Relaxed structures: Pm-3m Sr3BiN(110) on R-3c Al2O3(01-12)

2 cells of Sr3BiN(110) on 3 of Al2O3(01-12), with [001] along [01-1-1]; the film is strained by −1.8% and −3.3% in the plane and +1.4% along its normal. The learned potential PET-MAD placed the film on the substrate, for up to three pairs of terminations. DFT then relaxed up to 6 Å on each side of the interface, with the rest of the substrate held and the rest of the film rigid, and the same atoms of each slab alone.

The interface (60 Al, 12 Bi, 12 N, 90 O and 36 Sr atoms), relaxed in r2SCAN+rVV10:
210
Lattice="0 5.1145 0 -14.2472 0 0 0 0 53.76" pbc="T T F"
O -11.106 1.017 7.125
O -6.357 1.017 7.125
O -1.608 1.017 7.125
O -10.264 3.575 7.127
O -5.515 3.575 7.127
O -0.766 3.575 7.127
Al -9.633 0.123 7.534
Al -4.884 0.123 7.534
Al -0.135 0.123 7.534
Al -11.737 2.68 7.534
Al -6.988 2.68 7.534
Al -2.239 2.68 7.534
O -13.317 1.597 8.04
O -8.568 1.597 8.04
O -3.819 1.597 8.04
O -12.803 4.154 8.04
O -8.053 4.154 8.04
O -3.304 4.154 8.04
Al -11.89 0.474 8.815
Al -7.141 0.474 8.815
Al -2.392 0.474 8.815
Al -14.229 3.032 8.816
Al -9.48 3.032 8.816
Al -4.731 3.032 8.816
O -11.137 2.291 9.265
O -6.388 2.291 9.265
O -1.639 2.291 9.265
O -10.233 4.849 9.265
O -5.484 4.849 9.265
O -0.735 4.849 9.265
O -12.609 0.562 10.541
O -7.86 0.562 10.541
O -3.111 0.562 10.541
O -13.511 3.118 10.542
O -8.762 3.118 10.542
O -4.013 3.118 10.542
Al -11.872 2.348 10.927
Al -7.122 2.348 10.927
Al -2.373 2.348 10.927
Al -9.499 4.905 10.928
Al -4.75 4.905 10.928
Al -0.001 4.905 10.928
O -10.418 1.233 11.635
O -5.669 1.233 11.635
O -0.92 1.233 11.635
O -10.953 3.791 11.635
O -6.203 3.791 11.635
O -1.454 3.791 11.635
Al -11.873 0.119 12.343
Al -7.124 0.119 12.343
Al -2.374 0.119 12.343
Al -9.498 2.676 12.343
Al -4.749 2.676 12.343
Al 0 2.676 12.343
O -12.6 1.909 12.698
O -7.851 1.909 12.698
O -3.102 1.909 12.698
O -13.52 4.466 12.698
O -8.771 4.466 12.698
O -4.022 4.466 12.698
O -11.145 0.206 14.044
O -6.396 0.206 14.044
O -1.647 0.206 14.044
O -10.225 2.763 14.044
O -5.476 2.763 14.044
O -0.727 2.763 14.044
Al -11.873 1.996 14.399
Al -7.124 1.996 14.399
Al -2.374 1.996 14.399
Al -9.498 4.553 14.399
Al -4.749 4.553 14.399
Al 0 4.553 14.399
O -13.327 0.881 15.107
O -8.578 0.881 15.107
O -3.829 0.881 15.107
O -12.793 3.438 15.107
O -8.044 3.438 15.107
O -3.295 3.438 15.107
Al -9.498 2.323 15.815
Al -4.749 2.323 15.815
Al 0 2.323 15.815
Al -11.873 4.881 15.815
Al -7.124 4.881 15.815
Al -2.374 4.881 15.815
O -11.145 1.556 16.17
O -6.396 1.556 16.17
O -1.647 1.556 16.17
O -10.225 4.114 16.17
O -5.476 4.114 16.17
O -0.727 4.114 16.17
O -13.52 2.411 17.516
O -8.771 2.411 17.516
O -4.022 2.411 17.516
O -12.6 4.968 17.516
O -7.851 4.968 17.516
O -3.102 4.968 17.516
Al -11.873 1.643 17.871
Al -7.124 1.643 17.871
Al -2.374 1.643 17.871
Al -9.498 4.201 17.871
Al -4.749 4.201 17.871
Al 0 4.201 17.871
O -10.418 0.533 18.561
O -5.668 0.518 18.558
O -0.919 0.525 18.613
O -10.953 3.096 18.554
O -6.195 3.081 18.551
O -1.457 3.099 18.577
Al -4.736 1.94 19.245
Al -14.238 1.975 19.311
Al -9.525 1.976 19.302
Al -11.841 4.548 19.287
Al -7.141 4.511 19.252
Al -2.353 4.535 19.328
O -13.478 3.767 19.63
O -12.605 1.203 19.686
O -7.878 1.185 19.662
O -3.08 1.18 19.699
O -8.754 3.746 19.672
O -3.996 3.74 19.653
O -5.542 2.008 20.875
O -10.246 2.086 20.948
O -6.394 4.548 20.907
O -0.725 2.186 20.974
O -11.092 4.636 20.96
O -1.589 4.62 21.119
Al -14.11 3.78 21.322
Al -4.77 3.798 21.303
Al -11.841 1.332 21.409
Al -7.269 1.262 21.384
Al -2.199 1.343 21.409
Al -9.498 3.752 21.417
O -3.884 0.094 22.093
O -3.334 2.675 22.076
O -13.305 0.023 22.217
O -8.546 0.086 22.22
O -8.054 2.69 22.224
O -12.751 2.756 22.173
Al -4.848 1.575 22.474
Al -11.77 4.221 22.628
Al -7.007 4.157 22.587
Al -2.463 4.253 22.737
O -6.299 0.692 23.019
O -5.543 3.211 23.06
O -11.149 0.784 23.18
O -10.297 3.376 23.155
O -1.853 0.816 23.283
Al -9.566 1.69 23.358
O -1.708 3.425 24.071
Sr -13.325 1.491 24.207
Al -2.116 1.843 24.652
Sr -6.579 1.831 25.038
N -8.952 1.664 25.11
Sr -9.534 4.27 25.286
N -1.692 1.617 26.347
Sr -1.663 4.247 26.386
Bi -12.537 4.174 26.568
Bi -5.269 4.339 26.725
Sr -10.656 1.666 28.057
Sr -3.532 1.721 28.161
Sr -14.149 1.659 28.254
Sr -7.024 1.71 28.465
N -12.288 1.673 29.991
N -5.255 1.71 30.11
Sr -12.294 4.232 30.061
Bi -1.645 4.241 30.131
Bi -8.792 4.253 30.109
Sr -5.16 4.264 30.156
Sr -14.107 1.691 31.956
Sr -10.545 1.691 31.956
Sr -6.983 1.691 31.956
Sr -3.421 1.691 31.956
N -8.764 1.691 33.823
N -1.641 1.691 33.823
Bi -12.326 4.248 33.823
Sr -8.764 4.248 33.823
Bi -5.202 4.248 33.823
Sr -1.641 4.248 33.823
Sr -14.107 1.691 35.69
Sr -10.545 1.691 35.69
Sr -6.983 1.691 35.69
Sr -3.421 1.691 35.69
N -12.326 1.691 37.557
N -5.202 1.691 37.557
Sr -12.326 4.248 37.557
Bi -8.764 4.248 37.557
Sr -5.202 4.248 37.557
Bi -1.641 4.248 37.557
Sr -14.107 1.691 39.424
Sr -10.545 1.691 39.424
Sr -6.983 1.691 39.424
Sr -3.421 1.691 39.424
N -8.764 1.691 41.291
N -1.641 1.691 41.291
Bi -12.326 4.248 41.291
Sr -8.764 4.248 41.291
Bi -5.202 4.248 41.291
Sr -1.641 4.248 41.291
Sr -10.668 1.69 43.015
Sr -3.544 1.69 43.015
Sr -14.188 1.692 43.299
Sr -7.065 1.692 43.299
Bi -8.868 4.251 44.852
Bi -1.745 4.251 44.852
N -12.122 1.689 45.067
N -4.999 1.689 45.067
Sr -12.569 4.25 45.208
Sr -5.446 4.25 45.208
Sr -10.241 1.694 46.446
Sr -3.117 1.694 46.446

The strained slab of Pm-3m Sr3BiN(110) alone (12 Bi, 12 N and 36 Sr atoms), relaxed in r2SCAN+rVV10:
60
Lattice="0 5.1145 0 -14.2472 0 0 0 0 34.56" pbc="T T F"
Sr -13.228 1.788 6.524
Sr -6.102 1.789 6.525
Sr -8.453 4.345 7.819
Sr -1.329 4.345 7.821
N -7.998 1.788 7.918
N -0.874 1.788 7.92
Bi -11.908 4.345 8.125
Bi -4.784 4.346 8.127
Sr -10.107 1.788 9.686
Sr -2.983 1.788 9.687
Sr -13.698 1.787 9.967
Sr -6.575 1.788 9.967
N -11.773 1.787 11.673
N -4.649 1.787 11.673
Sr -11.774 4.345 11.69
Bi -8.274 4.345 11.688
Sr -4.651 4.345 11.69
Bi -1.151 4.344 11.688
Sr -13.566 1.787 13.538
Sr -10.004 1.787 13.538
Sr -6.443 1.787 13.538
Sr -2.881 1.787 13.538
N -8.223 1.787 15.405
N -1.1 1.787 15.405
Bi -11.785 4.344 15.405
Sr -8.223 4.344 15.405
Bi -4.662 4.344 15.405
Sr -1.1 4.344 15.405
Sr -13.566 1.787 17.272
Sr -10.004 1.787 17.272
Sr -6.443 1.787 17.272
Sr -2.881 1.787 17.272
N -11.785 1.787 19.139
N -4.662 1.787 19.139
Sr -11.785 4.344 19.139
Bi -8.223 4.344 19.139
Sr -4.662 4.344 19.139
Bi -1.1 4.344 19.139
Sr -13.566 1.787 21.006
Sr -10.004 1.787 21.006
Sr -6.443 1.787 21.006
Sr -2.881 1.787 21.006
N -8.223 1.787 22.872
N -1.1 1.787 22.872
Bi -11.785 4.344 22.872
Sr -8.223 4.344 22.872
Bi -4.662 4.344 22.872
Sr -1.1 4.344 22.872
Sr -10.127 1.786 24.596
Sr -3.004 1.786 24.596
Sr -13.648 1.787 24.88
Sr -6.524 1.787 24.88
Bi -8.328 4.346 26.433
Bi -1.204 4.346 26.433
N -11.582 1.785 26.648
N -4.458 1.785 26.648
Sr -12.028 4.346 26.789
Sr -4.905 4.346 26.789
Sr -9.7 1.79 28.028
Sr -2.577 1.79 28.028
